Relaxed structures from a DFT study of Be on Al's site next to a vacancy of Al in AlN (P63mc)

They can include metastable forms and reference structures, such as a clean host or a free molecule. Learned potentials proposed many of the starting structures, and made any amorphous part.

A periodic cell (78 Al, 1 Be and 80 N atoms, charge -3, net moment 1 μB), relaxed in HSE06:
159
Lattice="-12.4285 0 0 6.2142 -5.3817 9.9579 -1.5536 13.4542 0" pbc="T T T"
Al -12.417 1.782 0.018
Al -3.129 1.775 0.026
Al -10.858 4.473 0.015
Al -7.768 4.477 0.008
Al -4.678 4.472 0.019
Al -9.319 7.184 0.006
Al -6.217 7.182 0.008
Al -10.869 9.878 0.007
Al -7.766 9.898 0.043
Al -4.664 9.872 0.005
Al -12.414 12.566 0.006
Al -9.286 12.562 0.015
Al -3.113 12.561 0.007
Al -9.314 1.789 0.067
Al -6.218 1.79 0.074
Al -6.239 12.55 0.054
N -10.865 -0.904 1.905
N -4.697 -0.936 1.93
N -1.558 -0.911 1.906
N -3.092 1.769 1.915
N -0.033 1.776 1.911
N -9.484 1.878 1.857
N -6.058 1.884 1.86
N -10.883 4.52 1.909
N -7.769 4.502 1.904
N -4.653 4.522 1.911
N -1.557 4.481 1.883
N -9.318 7.199 1.906
N -6.215 7.194 1.907
N -3.099 7.185 1.878
N -0.009 7.18 1.877
N -10.884 9.859 1.902
N -7.757 9.899 1.92
N -4.656 9.864 1.901
N -1.552 9.871 1.897
N -9.211 12.225 1.864
Al -10.851 0.918 2.489
Al -4.72 0.871 2.489
Al -1.564 0.887 2.497
Al -9.317 3.55 2.483
Al -6.218 3.551 2.485
Al -3.124 3.568 2.469
Al 0.008 3.579 2.468
Al -10.875 6.295 2.476
Al -7.769 6.282 2.488
Al -4.657 6.294 2.479
Al -1.555 6.271 2.464
Al -9.297 9.012 2.489
Al -6.231 9.002 2.49
Al -3.106 8.973 2.475
Al -0.002 8.967 2.476
Be -7.718 11.645 2.544
Al -10.865 11.659 2.518
Al -4.7 11.666 2.491
Al -1.548 11.667 2.49
N -9.328 -1.801 4.402
N -6.204 -1.805 4.354
N -3.1 -1.799 4.395
N 0.003 -1.794 4.392
N -4.651 0.893 4.404
N -1.555 0.893 4.401
N 1.537 0.893 4.401
N -9.325 3.601 4.4
N -6.212 3.603 4.401
N -3.107 3.587 4.383
N -0.001 3.589 4.382
N -7.768 6.284 4.394
N -4.655 6.289 4.385
N -1.554 6.279 4.373
N 1.552 6.289 4.383
N -9.324 8.971 4.394
N -6.207 8.967 4.392
N -3.102 8.97 4.378
N -0.003 8.968 4.379
N -7.771 0.882 4.781
Al -4.688 -0.906 4.946
Al -7.764 9.895 4.95
Al -7.735 -0.906 4.965
Al -1.556 -0.899 4.977
Al 1.563 -0.889 4.985
Al -9.311 1.784 4.966
Al -6.225 1.783 4.961
Al -3.117 1.787 4.973
Al 0 1.792 4.976
Al -7.768 4.477 4.974
Al -4.663 4.485 4.967
Al -1.555 4.48 4.961
Al 1.556 4.487 4.968
Al -9.321 7.182 4.975
Al -6.213 7.178 4.972
Al -3.104 7.18 4.97
Al -0.001 7.177 4.966
Al -4.659 9.868 4.975
Al -1.552 9.868 4.975
Al 1.554 9.867 4.98
N -6.207 -3.604 6.869
N -3.1 -3.594 6.871
N -0.001 -3.591 6.87
N 3.097 -3.605 6.879
N -7.766 -0.975 6.915
N -4.659 -0.903 6.873
N -1.551 -0.897 6.873
N 1.554 -0.9 6.886
N -6.159 1.827 6.909
N -3.095 1.798 6.882
N -0.011 1.798 6.883
N 3.049 1.827 6.91
N -7.768 4.49 6.885
N -4.648 4.498 6.876
N -1.553 4.485 6.861
N 1.543 4.5 6.877
N -9.323 7.174 6.88
N -6.209 7.169 6.872
N -3.101 7.181 6.866
N -0.002 7.174 6.858
Al -7.768 0.889 7.272
Al -6.205 -1.812 7.474
Al -3.108 -1.796 7.466
Al -0.001 -1.797 7.474
Al 3.105 -1.811 7.483
Al -4.652 0.893 7.467
Al -1.554 0.895 7.471
Al 1.544 0.899 7.477
Al -6.202 3.594 7.468
Al -3.102 3.591 7.47
Al -0.004 3.593 7.47
Al 3.097 3.595 7.469
Al -7.765 6.282 7.469
Al -4.651 6.286 7.469
Al -1.549 6.278 7.457
Al 1.545 6.288 7.474
Al -6.21 8.967 7.466
Al -3.104 8.972 7.49
Al -0.008 8.96 7.481
Al 3.11 8.973 7.469
N -4.662 -4.496 9.349
N -3.097 -1.79 9.35
N 4.66 0.892 9.304
N -1.542 6.274 9.329
N -1.551 -4.493 9.374
N 1.55 -4.508 9.358
N 4.659 -4.485 9.368
N -6.2 -1.806 9.381
N -0.01 -1.789 9.353
N 3.091 -1.809 9.384
N -4.648 0.893 9.373
N -1.554 0.902 9.372
N 1.541 0.893 9.378
N -6.21 3.602 9.372
N -3.101 3.599 9.371
N -0.004 3.595 9.37
N 3.106 3.601 9.373
N -7.765 6.285 9.371
N -4.65 6.285 9.363
N 1.548 6.282 9.372
Al 4.66 -0.894 9.923
Al -6.225 1.783 9.913
Al 3.12 1.784 9.916
Al 4.663 4.491 9.955

A periodic cell (78 Al, 1 Be and 80 N atoms, charge -1, net moment 1 μB), relaxed in HSE06:
159
Lattice="-12.4285 0 0 6.2142 -5.3817 9.9579 -1.5536 13.4542 0" pbc="T T T"
Al -9.3 1.773 0.002
Al -10.879 4.487 0.001
Al -9.346 7.198 -0.001
Be -10.882 9.803 0.047
Al -7.834 9.817 0.022
Al -12.439 12.546 0.016
Al -6.184 12.6 0.02
Al -3.106 12.562 -0.001
N -10.884 -0.893 1.906
N -4.652 -0.889 1.907
N -1.556 -0.893 1.902
N -9.332 1.805 1.911
N -6.198 1.807 1.906
N -3.104 1.795 1.897
N -0.001 1.793 1.902
N -10.881 4.485 1.904
N -7.769 4.484 1.899
N -4.654 4.491 1.896
N -1.552 4.485 1.898
N -9.323 7.168 1.905
N -6.214 7.172 1.898
N -3.106 7.178 1.896
N -0.005 7.167 1.903
N -10.878 9.847 1.86
N -7.768 9.858 1.91
N -4.664 9.868 1.9
N -1.559 9.871 1.9
N -7.766 -0.897 2.13
Al -10.912 11.604 2.449
Al -10.872 0.898 2.494
Al -7.766 0.942 2.469
Al -4.659 0.908 2.499
Al -1.554 0.899 2.492
Al -9.326 3.595 2.489
Al -6.211 3.596 2.482
Al -3.105 3.589 2.482
Al -0.001 3.588 2.489
Al -10.878 6.28 2.486
Al -7.772 6.278 2.485
Al -4.658 6.282 2.485
Al -1.555 6.281 2.488
Al -9.35 8.974 2.464
Al -6.214 8.963 2.488
Al -3.104 8.971 2.484
Al 0.015 8.976 2.452
Al -7.729 11.636 2.495
Al -4.654 11.659 2.494
Al -1.558 11.657 2.49
N -9.326 -1.798 4.378
N -6.204 -1.799 4.397
N -3.105 -1.796 4.392
N -0.004 -1.794 4.39
N -7.766 0.909 4.389
N -4.658 0.898 4.396
N -1.556 0.896 4.394
N 1.551 0.898 4.395
N -9.323 3.593 4.394
N -6.216 3.59 4.378
N -3.107 3.583 4.375
N -0.002 3.586 4.391
N -7.767 6.277 4.388
N -4.661 6.278 4.382
N -1.56 6.277 4.393
N 1.552 6.276 4.388
N -9.322 8.967 4.383
N -6.212 8.966 4.388
N -3.11 8.966 4.385
N -0.002 8.971 4.372
Al -7.77 -0.894 4.959
Al -4.654 -0.895 4.988
Al -1.554 -0.899 4.988
Al 1.553 -0.9 4.974
Al -9.322 1.798 4.978
Al -6.212 1.802 4.984
Al -3.107 1.799 4.99
Al -0.003 1.793 4.984
Al -7.763 4.484 4.985
Al -4.66 4.479 4.967
Al -1.562 4.478 4.978
Al 1.55 4.486 4.982
Al -9.321 7.176 4.971
Al -6.213 7.171 4.98
Al -3.115 7.176 4.986
Al 0 7.182 4.961
Al -7.769 9.856 4.978
Al -4.658 9.86 4.988
Al -1.555 9.86 4.977
Al 1.551 9.861 4.965
N -4.66 4.469 6.842
N -6.211 -3.594 6.879
N -3.107 -3.597 6.878
N 0 -3.596 6.871
N 3.109 -3.587 6.872
N -7.765 -0.895 6.868
N -4.658 -0.9 6.883
N -1.555 -0.9 6.886
N 1.553 -0.898 6.876
N -6.211 1.799 6.881
N -3.109 1.796 6.886
N -0.004 1.793 6.883
N 3.107 1.796 6.879
N -7.761 4.483 6.884
N -1.567 4.474 6.871
N 1.548 4.484 6.885
N -9.322 7.174 6.874
N -6.21 7.168 6.875
N -3.12 7.164 6.892
N 0.002 7.181 6.859
Al -1.562 6.279 7.422
Al -6.213 -1.796 7.464
Al -3.106 -1.808 7.482
Al -0.002 -1.805 7.476
Al 3.11 -1.792 7.46
Al -7.762 0.902 7.466
Al -4.662 0.897 7.475
Al -1.561 0.897 7.478
Al 1.553 0.897 7.466
Al -6.192 3.598 7.51
Al -3.134 3.595 7.513
Al -0.014 3.59 7.473
Al 3.111 3.592 7.474
Al -4.659 6.241 7.475
Al -7.765 6.277 7.47
Al 1.549 6.283 7.463
Al -6.206 8.959 7.473
Al -3.107 8.951 7.534
Al -0.003 8.972 7.462
Al 3.107 8.968 7.464
N -4.886 6.019 9.336
N -1.352 6.165 9.295
N -4.658 -4.499 9.374
N 1.566 -4.469 9.365
N 4.662 -4.48 9.367
N -1.546 -4.376 9.366
N -6.216 -1.798 9.366
N -3.123 -1.787 9.377
N 0.016 -1.774 9.373
N 3.114 -1.784 9.363
N -4.669 0.891 9.371
N -1.564 0.9 9.375
N 1.557 0.907 9.366
N 4.665 0.903 9.367
N -6.185 3.6 9.39
N -3.166 3.598 9.395
N -0.015 3.588 9.374
N 3.109 3.598 9.372
N -7.785 6.284 9.367
N 1.557 6.287 9.367
Al -6.207 -3.592 9.956
Al -0.015 -3.594 9.955
Al 3.113 -3.575 9.953
Al -1.558 -0.903 9.952
Al 1.559 -0.888 9.953
Al 4.667 -0.888 9.954
Al -6.202 1.822 9.956
Al -0.007 1.79 9.955
Al 3.113 1.804 9.952
Al 1.546 4.489 9.955
Al 4.697 4.485 9.953

A periodic cell (78 Al, 1 Be and 80 N atoms), relaxed in HSE06:
159
Lattice="-12.4285 0 0 6.2142 -5.3817 9.9579 -1.5536 13.4542 0" pbc="T T T"
Al -6.168 1.827 0.029
Al -3.096 1.796 0.007
Al -10.931 4.509 0.035
Al -7.715 4.51 0.027
Al -1.558 4.484 0.005
Al -12.437 7.183 0.002
Al -9.323 7.174 -0.001
Al -10.879 9.862 0.007
Al -1.556 9.868 0.007
Al -9.33 12.496 0.029
Al -6.213 12.556 0.002
Al -3.102 12.56 0.009
Al -12.444 1.811 0.084
Al -12.423 12.53 0.081
N -7.77 -0.906 1.904
N -4.665 -0.898 1.901
N -1.559 -0.898 1.904
N -10.877 -0.848 1.941
N -6.231 1.792 1.909
N -3.104 1.789 1.904
N 0.039 1.767 1.943
N -10.884 4.491 1.911
N -7.778 4.47 1.908
N -4.664 4.476 1.897
N -1.545 4.475 1.904
N -9.325 7.175 1.898
N -6.217 7.168 1.897
N -3.105 7.173 1.899
N -0.001 7.18 1.9
N -10.878 9.88 1.903
N -7.768 9.862 1.898
N -4.662 9.864 1.901
N -1.553 9.876 1.905
N -9.422 1.74 2.191
Be -10.921 0.872 2.544
Al -7.779 0.871 2.51
Al -4.658 0.896 2.493
Al -1.521 0.898 2.495
Al 0.012 3.548 2.508
Al -9.35 3.593 2.513
Al -6.218 3.585 2.506
Al -3.102 3.583 2.491
Al -10.88 6.285 2.498
Al -7.775 6.277 2.49
Al -4.659 6.273 2.481
Al -1.549 6.271 2.487
Al -9.329 8.973 2.486
Al -6.214 8.965 2.484
Al -3.102 8.972 2.485
Al 0 8.978 2.488
Al -10.904 11.691 2.506
Al -7.769 11.655 2.489
Al -4.658 11.662 2.486
Al -1.536 11.693 2.491
N -9.317 -1.797 4.402
N -6.217 -1.794 4.383
N -3.11 -1.793 4.392
N -0.001 -1.794 4.389
N -7.76 0.892 4.406
N -4.663 0.901 4.39
N -1.559 0.899 4.394
N 1.551 0.896 4.367
N -9.322 3.6 4.409
N -6.215 3.589 4.399
N -3.108 3.588 4.392
N 0.001 3.593 4.403
N -7.771 6.276 4.385
N -4.661 6.272 4.378
N -1.551 6.276 4.387
N 1.553 6.282 4.396
N -9.324 8.966 4.384
N -6.215 8.967 4.387
N -3.106 8.967 4.391
N 0.003 8.968 4.388
Al 1.555 -0.874 4.948
Al 0.019 1.783 4.95
Al -7.77 -0.901 4.987
Al -4.669 -0.893 4.966
Al -1.546 -0.891 4.963
Al -9.344 1.782 4.953
Al -6.216 1.795 4.986
Al -3.104 1.793 4.978
Al -7.769 4.486 4.989
Al -4.659 4.483 4.982
Al -1.552 4.481 4.979
Al 1.549 4.487 4.989
Al -9.321 7.177 4.983
Al -6.214 7.165 4.962
Al -3.107 7.165 4.962
Al -0.001 7.177 4.98
Al -7.775 9.868 4.963
Al -4.66 9.866 4.958
Al -1.545 9.874 4.961
Al 1.555 9.867 4.979
N -6.217 -3.584 6.856
N -3.104 -3.588 6.881
N 0.009 -3.584 6.86
N 3.112 -3.591 6.881
N -7.763 -0.9 6.887
N -4.67 -0.897 6.864
N -1.547 -0.896 6.863
N 1.557 -0.897 6.871
N -6.214 1.795 6.885
N -3.109 1.791 6.882
N 0.001 1.794 6.872
N 3.109 1.795 6.873
N -7.765 4.489 6.886
N -4.661 4.484 6.883
N -1.556 4.483 6.881
N 1.554 4.489 6.888
N -9.316 7.178 6.885
N -6.211 7.167 6.854
N -3.111 7.164 6.86
N -0.001 7.176 6.883
Al -3.106 -1.789 7.403
Al 0.007 -1.791 7.45
Al -6.217 8.965 7.402
Al -3.1 8.965 7.398
Al -6.214 -1.8 7.47
Al 3.106 -1.794 7.461
Al -7.771 0.898 7.464
Al -4.663 0.895 7.465
Al -1.548 0.898 7.455
Al 1.556 0.898 7.452
Al -6.215 3.589 7.471
Al -3.108 3.586 7.468
Al 0.001 3.584 7.46
Al 3.108 3.586 7.464
Al -7.761 6.282 7.476
Al -4.666 6.279 7.467
Al -1.555 6.276 7.463
Al 1.557 6.282 7.472
Al 0.003 8.972 7.463
Al 3.115 8.973 7.473
N -4.861 -4.604 9.272
N -1.343 -4.608 9.28
N -3.108 -1.552 9.288
N 1.563 -4.483 9.369
N 4.667 -4.481 9.375
N -6.216 -1.801 9.376
N 0.007 -1.79 9.363
N 3.109 -1.795 9.367
N -4.668 0.903 9.367
N -1.547 0.905 9.365
N 1.556 0.898 9.364
N 4.661 0.895 9.369
N -6.217 3.59 9.372
N -3.11 3.587 9.371
N 0.004 3.588 9.366
N 3.108 3.588 9.369
N -7.764 6.279 9.377
N -4.668 6.277 9.372
N -1.55 6.269 9.367
N 1.555 6.283 9.373
Al 1.566 -0.891 9.954
Al 0.01 1.799 9.953
Al 3.109 1.795 9.955
Al -1.55 4.473 9.956
Al 1.556 4.487 9.955

A periodic cell (78 Al, 1 Be and 80 N atoms, charge +2, net moment 2 μB), relaxed in HSE06:
159
Lattice="-12.4285 0 0 6.2142 -5.3817 9.9579 -1.5536 13.4542 0" pbc="T T T"
Al -6.16 1.802 0.02
Al -12.506 1.944 0.036
Al -11.064 4.497 0.043
Al -1.654 4.546 0.018
Al -9.338 7.175 0.012
Al -10.877 9.852 0.002
Al -4.652 9.893 0.003
Al -9.376 12.501 0.025
Al -3.041 12.564 0.01
Al -7.463 4.659 0.121
Be -12.419 12.106 0.177
N -10.874 -0.919 1.817
N -7.768 -0.901 1.905
N -4.663 -0.894 1.897
N -1.547 -0.888 1.906
N -6.207 1.798 1.9
N -3.1 1.798 1.895
N 0.009 1.803 1.888
N -10.882 4.478 1.895
N -7.778 4.483 1.9
N -4.681 4.48 1.893
N -1.571 4.488 1.913
N -9.324 7.168 1.904
N -6.224 7.168 1.888
N -3.115 7.165 1.89
N 0 7.161 1.894
N -10.87 9.857 1.9
N -7.771 9.862 1.897
N -4.658 9.867 1.909
N -1.543 9.857 1.892
N -9.319 1.791 2.149
Al -10.916 0.831 2.47
Al -7.716 0.863 2.509
Al -4.646 0.893 2.489
Al -1.557 0.895 2.492
Al -9.338 3.633 2.531
Al -6.202 3.57 2.533
Al -3.118 3.588 2.504
Al -0.019 3.594 2.52
Al -10.881 6.291 2.505
Al -7.776 6.312 2.524
Al -4.664 6.279 2.488
Al -1.559 6.283 2.498
Al -9.323 8.97 2.495
Al -6.219 8.97 2.476
Al -3.091 8.959 2.462
Al 0.007 8.96 2.483
Al -10.885 11.657 2.473
Al -7.765 11.653 2.479
Al -4.656 11.671 2.471
Al -1.547 11.655 2.461
N -9.329 -1.797 4.375
N -6.222 -1.791 4.381
N -3.107 -1.785 4.382
N 0.003 -1.792 4.373
N -7.764 0.902 4.396
N -4.663 0.902 4.388
N -1.552 0.902 4.393
N 1.548 0.888 4.374
N -9.319 3.604 4.408
N -6.219 3.591 4.409
N -3.116 3.589 4.398
N 0.002 3.589 4.401
N -7.762 6.278 4.403
N -4.666 6.275 4.383
N -1.545 6.272 4.391
N 1.562 6.278 4.397
N -3.072 8.945 4.35
N -9.312 8.964 4.397
N -6.217 8.964 4.377
N 0.018 8.959 4.381
Al -4.674 -0.893 4.949
Al -4.624 9.845 4.858
Al -1.531 9.86 4.941
Al -7.783 -0.899 4.964
Al -1.545 -0.896 4.951
Al 1.554 -0.905 4.972
Al -9.327 1.795 4.974
Al -6.212 1.795 4.996
Al -3.11 1.797 4.981
Al 0.002 1.795 4.983
Al -7.763 4.495 5.017
Al -4.661 4.492 5
Al -1.558 4.485 4.987
Al 1.548 4.495 5.002
Al -9.315 7.175 5.003
Al -6.206 7.174 4.981
Al -3.103 7.157 4.965
Al 0.004 7.172 4.985
Al -7.767 9.873 4.958
Al 1.561 9.863 4.971
N -3.025 -3.63 6.726
N 0.032 -3.587 6.844
N -6.188 -3.568 6.883
N 3.13 -3.588 6.878
N -7.795 -0.88 6.856
N -4.67 -0.911 6.872
N -1.573 -0.916 6.897
N 1.543 -0.893 6.873
N -6.213 1.787 6.89
N -3.113 1.788 6.883
N -0.006 1.791 6.882
N 3.097 1.807 6.872
N -7.757 4.503 6.906
N -4.665 4.494 6.895
N -1.555 4.478 6.883
N 1.555 4.493 6.891
N -3.109 7.145 6.865
N -9.295 7.176 6.904
N -6.198 7.214 6.896
N 0.008 7.171 6.887
Al -3.121 -1.879 7.254
Al -6.133 9.022 7.294
Al 0.003 -1.807 7.433
Al -1.562 0.896 7.445
Al -3.067 8.944 7.362
Al -6.263 -1.762 7.453
Al 3.098 -1.793 7.453
Al -7.784 0.909 7.461
Al -4.66 0.888 7.461
Al 1.551 0.902 7.46
Al -6.21 3.586 7.479
Al -3.111 3.59 7.469
Al 0.001 3.595 7.465
Al 3.109 3.602 7.474
Al -7.729 6.301 7.525
Al -4.674 6.286 7.513
Al -1.551 6.272 7.468
Al 1.569 6.287 7.483
Al 0.022 8.966 7.454
Al 3.131 8.971 7.463
N -4.47 -3.485 9.09
N -3.837 -2.4 9.091
N -1.35 -4.606 9.26
N 1.578 -4.482 9.361
N 4.722 -4.467 9.367
N -0.002 -1.803 9.352
N 3.077 -1.798 9.357
N -6.375 -1.697 9.359
N -4.65 0.852 9.367
N -1.559 0.904 9.359
N 1.538 0.899 9.367
N 4.631 0.929 9.361
N -6.208 3.569 9.373
N -3.109 3.575 9.37
N 0.003 3.612 9.368
N 3.103 3.607 9.372
N -7.678 6.302 9.418
N -4.736 6.284 9.413
N -1.567 6.281 9.372
N 1.584 6.304 9.383
Al 3.127 -3.589 9.952
Al 1.581 -0.889 9.955
Al -6.229 1.79 9.955
Al 0.02 1.845 9.952
Al 3.093 1.82 9.954
Al -1.561 4.486 9.957
Al 4.671 4.484 9.952
Al 0.004 7.175 9.953

A periodic cell (78 Al, 1 Be and 80 N atoms, charge +1, net moment 1 μB), relaxed in HSE06:
159
Lattice="-12.4285 0 0 6.2142 -5.3817 9.9579 -1.5536 13.4542 0" pbc="T T T"
Al -6.176 1.797 0.039
Al -3.088 1.792 0.002
Al -12.497 1.944 0.046
Al -1.654 4.547 0.019
Al -9.338 7.169 0.017
Al -10.876 9.855 0.007
Al -7.777 9.87 0.004
Al -4.652 9.891 0
Al -9.382 12.519 0.042
Al -6.214 12.559 0
Al -3.039 12.566 0.014
Al -11.06 4.487 0.052
Al -7.474 4.643 0.137
Be -12.414 12.112 0.19
N -10.872 -0.92 1.824
N -7.766 -0.9 1.916
N -4.66 -0.895 1.901
N -1.546 -0.889 1.908
N -6.202 1.797 1.912
N -3.095 1.795 1.902
N 0.013 1.802 1.893
N -10.878 4.478 1.901
N -7.772 4.489 1.915
N -4.678 4.48 1.896
N -1.57 4.488 1.916
N -9.323 7.169 1.908
N -6.224 7.168 1.89
N -3.114 7.165 1.888
N 0.002 7.16 1.895
N -10.869 9.856 1.904
N -7.77 9.863 1.901
N -4.657 9.866 1.908
N -1.542 9.859 1.893
N -9.306 1.793 2.034
Al -10.827 0.879 2.44
Al -7.791 0.91 2.488
Al -4.653 0.895 2.494
Al -1.541 0.897 2.495
Al -9.333 3.539 2.502
Al -6.207 3.566 2.536
Al -3.116 3.585 2.505
Al -0.009 3.588 2.52
Al -10.875 6.278 2.507
Al -7.778 6.301 2.529
Al -4.664 6.277 2.488
Al -1.557 6.281 2.498
Al -9.323 8.97 2.497
Al -6.22 8.969 2.475
Al -3.089 8.96 2.46
Al 0.008 8.961 2.484
Al -10.884 11.666 2.476
Al -7.772 11.663 2.483
Al -4.655 11.672 2.471
Al -1.537 11.666 2.464
N -3.072 8.943 4.348
N -9.329 -1.798 4.382
N -6.218 -1.796 4.384
N -3.107 -1.786 4.382
N 0 -1.798 4.377
N -7.744 0.891 4.407
N -4.656 0.901 4.394
N -1.553 0.9 4.398
N 1.534 0.878 4.381
N -9.318 3.621 4.411
N -6.216 3.592 4.416
N -3.114 3.589 4.402
N 0.002 3.588 4.405
N -7.759 6.283 4.409
N -4.664 6.275 4.385
N -1.546 6.272 4.393
N 1.56 6.282 4.402
N -9.314 8.964 4.399
N -6.216 8.963 4.377
N 0.016 8.959 4.383
Al -4.675 -0.893 4.948
Al -9.325 1.793 4.916
Al -4.624 9.844 4.857
Al -1.533 9.86 4.945
Al -7.779 -0.892 4.961
Al -1.544 -0.897 4.952
Al 1.551 -0.897 4.969
Al -6.215 1.788 4.993
Al -3.108 1.796 4.984
Al 0.01 1.787 4.979
Al -7.77 4.492 5.012
Al -4.662 4.49 5.002
Al -1.555 4.483 4.989
Al 1.558 4.491 4.997
Al -9.315 7.174 5.005
Al -6.205 7.174 4.983
Al -3.103 7.158 4.969
Al 0.004 7.173 4.988
Al -7.768 9.873 4.957
Al 1.559 9.866 4.974
N -3.026 -3.631 6.721
N 0.028 -3.59 6.848
N -6.192 -3.569 6.879
N 3.127 -3.591 6.881
N -7.796 -0.886 6.86
N -4.673 -0.91 6.869
N -1.576 -0.918 6.898
N 1.54 -0.899 6.877
N -6.209 1.789 6.894
N -3.112 1.788 6.888
N -0.011 1.791 6.887
N 3.096 1.807 6.854
N -7.754 4.505 6.908
N -4.663 4.496 6.899
N -1.556 4.48 6.887
N 1.551 4.495 6.893
N -3.11 7.148 6.868
N -9.296 7.177 6.907
N -6.197 7.216 6.899
N 0.006 7.172 6.891
Al -3.126 -1.88 7.254
Al -6.135 9.025 7.295
Al 0.002 -1.809 7.44
Al -7.788 0.91 7.447
Al -1.562 0.893 7.45
Al 1.555 0.903 7.447
Al -3.072 8.947 7.378
Al -6.264 -1.763 7.457
Al 3.097 -1.794 7.454
Al -4.661 0.887 7.463
Al -6.21 3.586 7.479
Al -3.11 3.589 7.473
Al 0 3.594 7.465
Al 3.109 3.596 7.46
Al -7.729 6.3 7.526
Al -4.673 6.288 7.521
Al -1.554 6.274 7.476
Al 1.567 6.286 7.485
Al 0.017 8.967 7.464
Al 3.131 8.972 7.467
N -4.484 -3.477 9.068
N -3.853 -2.394 9.069
N -1.355 -4.603 9.267
N 1.576 -4.479 9.368
N 4.724 -4.466 9.37
N -0.005 -1.805 9.356
N 3.075 -1.799 9.36
N -6.378 -1.696 9.362
N -4.649 0.847 9.37
N -1.561 0.894 9.364
N 1.539 0.898 9.362
N 4.63 0.929 9.356
N -6.206 3.569 9.375
N -3.108 3.572 9.374
N 0.001 3.609 9.37
N 3.104 3.607 9.367
N -7.676 6.304 9.42
N -4.733 6.284 9.416
N -1.57 6.28 9.378
N 1.583 6.305 9.385
Al 3.093 1.819 9.949
Al 1.576 -0.891 9.956
Al -6.228 1.786 9.954
Al 0.018 1.838 9.952
Al 4.672 4.485 9.952

The perfect supercell (36 Al and 36 N atoms), relaxed in HSE06:
72
Lattice="-7.7678 -2.6908 -4.9789 7.7678 2.6908 -4.9789 4.6607 -8.0725 4.9789" pbc="T T T"
N -1.553 -0.897 -8.056
N 1.554 -0.897 -8.056
Al 0 -1.794 -7.468
N -1.554 -4.485 -5.567
N 1.553 -4.485 -5.567
N 4.661 -4.485 -5.567
N -3.107 -1.794 -5.567
N 0 -1.794 -5.567
N 3.107 -1.794 -5.567
N 4.661 0.897 -5.567
Al 1.554 -6.278 -4.978
Al 4.661 -6.278 -4.978
Al -3.107 -3.588 -4.978
Al 0 -3.588 -4.978
Al 3.107 -3.588 -4.978
Al -1.553 -0.897 -4.978
Al 1.554 -0.897 -4.978
Al 4.661 -0.897 -4.978
Al 6.214 1.794 -4.978
N -4.661 -6.279 -3.078
N -1.553 -6.279 -3.078
N 1.554 -6.279 -3.078
N 4.661 -6.279 -3.078
N 7.768 -6.279 -3.078
N -3.107 -3.588 -3.078
N 0 -3.588 -3.078
N 3.107 -3.588 -3.078
N 6.214 -3.588 -3.078
N -1.553 -0.897 -3.078
N 1.554 -0.897 -3.078
N 4.661 -0.897 -3.078
N 7.768 -0.897 -3.078
Al -3.107 -7.176 -2.489
Al 0 -7.176 -2.489
Al 3.107 -7.176 -2.489
Al 6.214 -7.176 -2.489
Al -4.661 -4.485 -2.489
Al -1.554 -4.485 -2.489
Al 1.553 -4.485 -2.489
Al 4.661 -4.485 -2.489
Al 7.768 -4.485 -2.489
Al -3.107 -1.794 -2.489
Al 0 -1.794 -2.489
Al 3.107 -1.794 -2.489
Al 6.214 -1.794 -2.489
Al 9.321 -1.794 -2.489
Al 4.661 0.897 -2.489
N -1.554 -9.866 -0.588
N 0 -7.176 -0.588
N 3.107 -7.176 -0.588
N 6.214 -7.176 -0.588
N -1.554 -4.485 -0.588
N 1.553 -4.485 -0.588
N 4.661 -4.485 -0.588
N 7.768 -4.485 -0.588
N 10.875 -4.485 -0.588
N 0 -1.794 -0.588
N 3.107 -1.794 -0.588
Al 0 -8.969 0.001
Al -1.553 -6.278 0.001
Al 1.554 -6.278 0.001
Al 4.661 -6.278 0.001
Al 7.768 -6.278 0.001
Al 0 -3.588 0.001
Al 3.107 -3.588 0.001
Al 6.214 -3.588 0.001
Al 1.554 -0.897 0.001
N 1.554 -6.279 1.901
N 4.661 -6.279 1.901
N 7.768 -6.279 1.901
Al 3.107 -7.176 2.49
Al 6.214 -7.176 2.49
